Relaxed structures: Pna21 CdP2(110) on I-42d CuGaS2(101)

1 cell of CdP2(110) on 2 of CuGaS2(101), with [001] along [010]; the film is strained by +3.9% and +2.6% in the plane and −2.8% along its normal. The learned potential PET-MAD placed the film on the substrate, for up to three pairs of terminations. DFT then relaxed up to 6 Å on each side of the interface, with the rest of the substrate held and the rest of the film rigid, and the same atoms of each slab alone.

The strained slab of Pna21 CdP2(110) alone (16 Cd and 32 P atoms), relaxed in r2SCAN+rVV10:
48
Lattice="5.3055 0 0 0 11.7306 0 0 0 30.24" pbc="T T F"
P 3.817 5.175 6.955
P 1.356 10.899 7.046
Cd 0.309 1.393 7.075
P 4.923 9.546 7.275
Cd 0.245 7.084 7.541
P 4.82 3.539 7.972
P 2.308 5.8 8.499
P 2.326 11.349 9
P 3.942 9.825 9.211
P 1.256 4.059 9.279
Cd 3.02 2.124 9.352
Cd 3.094 7.558 10.241
Cd 0.469 10.782 10.764
P 3.922 2.497 11.748
Cd 0.435 4.406 11.709
P 1.222 8.459 11.788
P 4.96 6.879 11.973
P 4.94 0.744 12.53
P 2.289 3.129 13.108
P 2.31 8.72 13.655
P 3.878 7.139 13.849
P 1.273 1.371 13.886
Cd 3.091 11.191 13.919
Cd 3.091 4.824 14.859
Cd 0.437 8.096 15.386
Cd 0.435 1.722 16.319
P 1.222 5.775 16.398
P 3.922 11.544 16.358
P 4.96 4.195 16.583
P 4.94 9.791 17.139
P 2.289 0.445 17.717
P 2.31 6.036 18.265
P 3.878 4.456 18.459
Cd 3.091 8.507 18.529
P 1.273 10.418 18.496
Cd 3.122 2.137 19.468
Cd 0.439 5.356 20.011
Cd 0.357 10.81 20.875
P 1.299 3.09 21.034
P 3.919 8.861 20.951
P 4.982 1.576 21.229
P 4.954 7.119 21.728
P 2.167 9.368 22.252
Cd 2.915 5.817 22.683
P 2.275 3.373 22.954
P 4.022 2.009 23.186
Cd 2.961 11.511 23.179
P 1.176 7.722 23.256

The interface (16 Cd, 20 Cu, 20 Ga, 32 P and 40 S atoms), relaxed in r2SCAN+rVV10:
128
Lattice="5.3055 0 0 0 11.7306 0 0 0 53.76" pbc="T T F"
S 3.659 1.563 6.611
S 1.006 7.428 6.611
Cu 5.232 0.267 7.165
Cu 2.58 6.132 7.165
Cu 5.001 2.854 7.818
Cu 2.348 8.719 7.818
S 4.074 4.95 8.117
S 1.421 10.816 8.117
Ga 2.738 0.956 8.568
Ga 0.085 6.821 8.568
S 1.361 2.685 9.274
S 4.013 8.55 9.274
Ga 2.645 4.486 9.863
Ga 5.298 10.351 9.863
S 3.971 0.38 10.448
S 1.318 6.245 10.448
Cu 0.001 2.138 11.025
Cu 2.654 8.004 11.025
S 3.982 3.899 11.624
S 1.329 9.764 11.624
Cu 0 5.665 12.216
Cu 2.653 11.53 12.216
S 1.326 1.565 12.805
S 3.979 7.43 12.805
Ga 2.653 3.332 13.399
Ga 0 9.197 13.399
S 1.324 5.098 13.991
S 3.977 10.964 13.991
Ga 0 0.999 14.582
Ga 2.653 6.865 14.582
S 3.979 2.767 15.176
S 1.326 8.632 15.176
Cu 0 4.532 15.765
Cu 2.653 10.397 15.765
S 1.329 0.433 16.356
S 3.982 6.298 16.356
Cu 2.653 2.199 16.948
Cu 0 8.065 16.948
S 1.326 3.964 17.537
S 3.979 9.83 17.537
Ga 2.653 5.732 18.131
Ga 0 11.597 18.131
S 3.977 1.633 18.722
S 1.324 7.498 18.722
Ga 0 3.399 19.314
Ga 2.653 9.264 19.314
S 3.979 5.166 19.907
S 1.326 11.032 19.907
Cu 2.653 1.066 20.497
Cu 0 6.931 20.497
S 1.329 2.832 21.088
S 3.982 8.698 21.088
Cu 2.653 4.599 21.68
Cu 0 10.464 21.68
S 3.979 0.499 22.269
S 1.326 6.364 22.269
Ga 0 2.266 22.863
Ga 2.653 8.131 22.863
S 3.977 4.032 23.454
S 1.324 9.898 23.454
Ga 5.282 5.819 24.014
Ga 2.668 11.656 24.043
S 3.974 7.584 24.641
S 1.334 1.679 24.651
Cu 2.668 3.442 25.234
Cu 0.064 9.291 25.284
S 1.346 5.245 25.715
S 4.022 11.089 25.8
Cu 2.599 7.038 26.393
Cu 0.08 1.093 26.481
S 4.032 2.854 26.979
S 1.275 8.738 27.143
Ga 5.28 4.711 27.441
Ga 2.666 10.528 27.532
S 3.887 6.342 28.13
S 1.501 0.654 28.272
Ga 2.827 2.495 28.889
Ga 5.059 8.084 28.886
S 1.491 4.304 29.047
S 3.951 10.02 29.302
Cd 0.7 11.097 30.394
P 3.95 2.921 31.058
P 1.657 8.81 31.097
Cd 0.522 4.853 31.304
P 0.057 7.384 31.296
P 4.98 1.157 31.87
P 2.378 3.486 32.531
P 2.582 9.133 33.038
P 4.113 7.56 33.133
P 1.336 1.725 33.234
Cd 3.214 11.601 33.29
Cd 3.287 5.292 34.188
Cd 0.652 8.507 34.707
P 4.095 0.224 35.702
Cd 0.609 2.133 35.664
P 1.395 6.186 35.743
P 5.133 4.606 35.928
P 5.113 10.202 36.484
P 2.462 0.856 37.062
P 2.483 6.447 37.609
P 4.051 4.867 37.803
P 1.447 10.829 37.84
Cd 3.264 8.918 37.873
Cd 3.265 2.551 38.813
Cd 0.61 5.823 39.341
P 4.095 9.271 40.312
Cd 0.609 11.18 40.273
P 1.395 3.502 40.353
P 5.133 1.923 40.537
P 5.113 7.518 41.094
P 2.462 9.903 41.672
P 2.483 3.764 42.219
P 4.051 2.183 42.413
P 1.447 8.146 42.45
Cd 3.264 6.234 42.483
Cd 3.295 11.595 43.422
Cd 0.612 3.083 43.965
Cd 0.53 8.538 44.829
P 4.093 6.588 44.905
P 1.473 0.817 44.988
P 5.155 11.034 45.183
P 5.128 4.846 45.682
P 2.34 7.095 46.206
Cd 3.088 3.544 46.637
P 2.448 1.1 46.909
Cd 3.134 9.238 47.134
P 4.195 11.466 47.14
P 1.349 5.449 47.21
